Relaxed structures: P63/mmc Sm(0001) on Pnma HfSi(110)

11 cells of Sm(0001) on 3 of HfSi(110), with [5-4-10] along [1-11]; the film is strained by −0.4% and −2.2% in the plane and +0.9% along its normal. The learned potential PET-MAD placed the film on the substrate, for up to three pairs of terminations. DFT then relaxed up to 6 Å on each side of the interface, with the rest of the substrate held and the rest of the film rigid, and the same atoms of each slab alone.

The interface (Hf42Si42Sm44), relaxed in r2SCAN+rVV10:
128
Lattice="5.2181 7.8175 0 -10.4362 7.8175 0 0 0 34.56" pbc="T T F"
Hf 0.558 3.127 6.595
Hf -4.66 10.945 6.595
Hf 0.558 10.945 6.595
Si -2.06 2.282 6.701
Si -7.278 10.099 6.701
Si -2.06 10.099 6.701
Si -4.511 5.711 6.943
Si 0.707 5.711 6.943
Si -4.511 13.528 6.943
Hf -1.985 4.872 7.594
Hf 3.233 4.872 7.594
Hf -1.985 12.689 7.594
Hf -8.492 7.909 8.019
Hf -3.274 7.909 8.019
Hf 1.944 7.909 8.019
Si -5.92 7.131 8.265
Si -0.702 7.13 8.265
Si 4.516 7.13 8.265
Si -3.302 2.651 8.746
Si -8.52 10.468 8.746
Si -3.302 10.468 8.746
Hf -0.644 1.857 9.142
Hf -5.862 9.675 9.142
Hf -0.644 9.675 9.142
Hf -4.59 4.856 9.618
Hf 0.628 4.856 9.618
Hf -4.59 12.674 9.618
Si -1.897 4.045 10.103
Si -7.115 11.863 10.103
Si -1.896 11.863 10.103
Si -9.751 7.429 10.33
Si -4.533 7.429 10.33
Si 0.685 7.429 10.33
Hf -7.192 6.631 10.752
Hf -1.974 6.631 10.752
Hf 3.244 6.631 10.752
Hf -8.48 9.617 11.281
Hf -3.262 9.617 11.281
Hf 1.957 9.617 11.281
Si -0.726 1 11.695
Si -5.945 8.818 11.695
Si -0.726 8.818 11.695
Si -3.348 4.407 11.997
Si 1.868 4.409 12.003
Si -3.351 12.242 11.974
Hf -0.659 3.594 12.41
Hf -5.882 11.425 12.408
Hf -0.667 11.409 12.423
Hf -4.567 6.613 12.919
Hf 0.651 6.613 12.941
Hf -4.564 14.435 12.931
Si -7.131 5.815 13.349
Si -1.891 5.787 13.371
Si 3.303 5.817 13.357
Si 0.729 1.395 13.612
Si -4.507 9.209 13.592
Si 0.711 9.198 13.634
Hf -7.181 8.398 14.052
Hf -1.969 8.364 14.075
Hf 3.27 8.389 14.107
Hf -3.248 11.408 14.51
Hf -3.276 3.601 14.572
Hf 1.957 3.614 14.609
Si -5.913 10.624 14.946
Si -0.65 2.803 14.956
Si -0.717 10.599 14.979
Si -3.359 6.157 15.347
Si 1.895 6.188 15.395
Si -3.318 13.932 15.42
Hf -5.901 5.35 15.684
Hf -5.888 13.211 15.661
Hf -0.672 5.332 15.77
Hf -9.726 8.412 16.123
Hf -4.557 8.447 16.099
Hf 0.632 8.409 16.178
Si -7.049 7.573 16.622
Si -1.899 7.494 16.701
Si 3.424 7.608 16.866
Si -4.536 11.082 16.911
Hf -2.069 2.434 17.049
Hf -2.068 10.034 17.128
Si 0.518 10.991 17.09
Si 0.635 3.146 17.226
Hf -7.165 10.19 17.197
Sm -3.742 5.673 18.304
Sm 1.804 5.692 18.362
Sm -5.12 12.979 18.999
Sm -0.157 0.903 19.287
Sm -7.313 7.408 19.4
Sm 1.543 9.33 19.36
Sm -4.51 9.482 19.414
Sm -1.416 11.809 19.45
Sm -1.205 7.747 19.491
Sm -1.104 4.12 19.568
Sm -7.84 10.766 20.069
Sm 4.034 6.564 22.141
Sm -5.275 7.303 22.2
Sm -3.032 13.074 22.23
Sm -4.748 3.792 22.287
Sm 1.144 4.648 22.267
Sm -2.397 9.583 22.291
Sm -1.53 2.297 22.435
Sm -2.129 5.972 22.363
Sm 0.829 8.043 22.438
Sm -8.688 8.71 22.439
Sm -5.737 10.903 22.483
Sm -0.295 0.78 25.27
Sm -0.769 4.334 25.27
Sm -4.09 5.755 25.27
Sm 2.077 6.466 25.27
Sm -7.41 7.176 25.27
Sm -1.244 7.887 25.27
Sm -4.564 9.308 25.27
Sm 1.603 10.019 25.27
Sm -7.885 10.73 25.27
Sm -1.718 11.44 25.27
Sm -5.039 12.862 25.27
Sm 0.487 2.691 28.079
Sm -2.834 4.113 28.079
Sm -6.154 5.534 28.079
Sm 0.013 6.245 28.079
Sm -3.308 7.666 28.079
Sm 2.859 8.377 28.079
Sm -6.629 9.088 28.079
Sm -0.462 9.798 28.079
Sm -3.782 11.22 28.079
Sm -7.103 12.641 28.079
Sm -4.257 14.773 28.079

The strained slab of P63/mmc Sm(0001) alone (Sm44), relaxed in r2SCAN+rVV10:
44
Lattice="5.2181 7.8175 0 -10.4362 7.8175 0 0 0 21.6" pbc="T T F"
Sm -0.272 0.666 6.477
Sm -0.746 4.218 6.476
Sm -4.067 5.642 6.474
Sm 2.1 6.349 6.471
Sm -7.386 7.064 6.473
Sm -1.22 7.772 6.468
Sm -4.54 9.195 6.471
Sm 1.627 9.905 6.477
Sm -7.862 10.616 6.472
Sm -1.694 11.326 6.47
Sm -5.014 12.748 6.471
Sm -1.533 2.277 9.275
Sm -4.854 3.699 9.271
Sm 1.314 4.409 9.273
Sm -2.007 5.832 9.272
Sm 4.16 6.54 9.272
Sm -5.327 7.253 9.272
Sm 0.839 7.961 9.271
Sm -8.647 8.674 9.273
Sm -2.479 9.385 9.27
Sm -5.8 10.806 9.271
Sm -2.954 12.938 9.27
Sm -0.271 0.655 12.257
Sm -0.745 4.208 12.257
Sm -4.066 5.63 12.257
Sm 2.101 6.34 12.257
Sm -7.386 7.051 12.257
Sm -1.219 7.762 12.257
Sm -4.54 9.183 12.257
Sm 1.627 9.894 12.257
Sm -7.861 10.604 12.257
Sm -1.694 11.315 12.257
Sm -5.014 12.736 12.257
Sm 0.511 2.566 15.065
Sm -2.81 3.988 15.065
Sm -6.13 5.409 15.065
Sm 0.037 6.12 15.065
Sm -3.284 7.541 15.065
Sm 2.883 8.252 15.065
Sm -6.604 8.962 15.065
Sm -0.438 9.673 15.065
Sm -3.758 11.094 15.065
Sm -7.079 12.516 15.065
Sm -4.233 14.648 15.065

The interface (Hf42Si42Sm44), relaxed in r2SCAN+rVV10:
128
Lattice="5.2181 7.8175 0 -10.4362 7.8175 0 0 0 35.84" pbc="T T F"
Si -4.559 5.686 7.087
Si 0.659 5.686 7.087
Si -4.559 13.504 7.087
Hf -1.964 4.976 7.731
Hf 3.254 4.975 7.731
Hf -1.964 12.793 7.731
Hf -8.445 7.872 8.22
Hf -3.227 7.872 8.22
Hf 1.991 7.871 8.22
Si -5.873 7.201 8.345
Si -0.655 7.2 8.345
Si 4.563 7.2 8.345
Si -3.266 2.686 8.636
Si -8.484 10.503 8.636
Si -3.266 10.503 8.636
Hf -0.628 1.875 9.302
Hf -5.846 9.693 9.302
Hf -0.628 9.693 9.302
Hf -4.585 4.86 9.721
Hf 0.633 4.86 9.721
Hf -4.585 12.678 9.721
Si -1.903 4.039 10.171
Si -7.121 11.857 10.171
Si -1.903 11.857 10.171
Si -9.754 7.442 10.461
Si -4.536 7.442 10.461
Si 0.682 7.442 10.461
Hf -7.189 6.635 10.857
Hf -1.971 6.635 10.857
Hf 3.247 6.635 10.857
Hf -8.473 9.65 11.345
Hf -3.254 9.65 11.345
Hf 1.964 9.65 11.345
Si -0.721 1.013 11.818
Si -5.939 8.831 11.818
Si -0.72 8.831 11.818
Si -3.329 4.419 12.079
Si 1.89 4.419 12.079
Si -3.329 12.236 12.079
Hf -0.654 3.598 12.509
Hf -5.872 11.415 12.509
Hf -0.654 11.415 12.509
Hf -4.556 6.633 12.99
Hf 0.681 6.632 13.027
Hf -4.544 14.442 13.029
Si -7.083 5.816 13.448
Si -1.864 5.818 13.409
Si 3.345 5.814 13.447
Si 0.762 1.389 13.747
Si -4.465 9.241 13.684
Si 0.746 9.206 13.755
Hf -7.132 8.403 14.195
Hf -1.939 8.413 14.169
Hf 3.294 8.387 14.215
Hf -3.248 3.595 14.674
Hf 1.981 3.612 14.675
Hf -3.22 11.431 14.651
Si -0.646 2.792 15.084
Si -5.905 10.645 15.054
Si -0.672 10.597 15.119
Si -3.306 6.235 15.266
Si 1.938 6.206 15.387
Si -3.26 14.049 15.375
Hf -5.821 5.393 15.805
Hf -0.632 5.401 15.77
Hf -5.82 13.243 15.787
Hf -4.55 8.424 16.166
Hf 0.632 8.324 16.331
Hf -9.736 8.374 16.335
Si -1.981 7.567 16.834
Si -7.055 7.593 16.937
Si 3.313 7.553 16.96
Si -4.499 10.96 17.019
Si 0.755 3.06 17.212
Hf -1.925 2.346 17.295
Hf -7.128 10.233 17.337
Si 0.711 10.757 17.331
Hf -1.995 10.183 17.388
Hf -3.22 5.209 17.592
Hf -3.203 13.159 17.842
Hf 1.876 5.401 17.9
Si -0.756 4.521 18.293
Si -5.936 12.38 18.292
Si -5.819 4.604 18.459
Sm -4.807 7.274 19.246
Sm -1.051 6.93 19.547
Sm -5.626 14.764 19.622
Sm 1.87 8.417 19.661
Sm -7.978 8.353 19.803
Sm -4.418 10.523 19.95
Sm -0.191 2.648 20.272
Sm -3.347 4.157 20.415
Sm -1.121 10.156 20.46
Sm -7.561 11.869 20.59
Sm -2.347 13.176 20.857
Sm 1.126 6.242 22.748
Sm -5.674 8.975 22.809
Sm -2.275 7.675 22.964
Sm 3.928 8.36 23.026
Sm -5.038 5.532 23.14
Sm 0.787 9.788 23.056
Sm -5.793 12.648 23.2
Sm 1.627 2.654 23.295
Sm -1.597 4.191 23.282
Sm -8.504 7.072 23.274
Sm -2.708 11.1 23.339
Sm -0.473 2.544 26.064
Sm -3.794 3.966 26.064
Sm 2.373 4.676 26.064
Sm -7.114 5.387 26.064
Sm -0.947 6.098 26.064
Sm -4.268 7.519 26.064
Sm 1.899 8.23 26.064
Sm -7.589 8.94 26.064
Sm -1.422 9.651 26.064
Sm -4.742 11.072 26.064
Sm -5.217 14.626 26.064
Sm -2.537 2.324 28.872
Sm 0.309 4.455 28.872
Sm -3.012 5.877 28.872
Sm 3.155 6.587 28.872
Sm -6.332 7.298 28.872
Sm -0.165 8.009 28.872
Sm -9.653 8.72 28.872
Sm -3.486 9.43 28.872
Sm -6.807 10.852 28.872
Sm -0.64 11.562 28.872
Sm -3.96 12.984 28.872
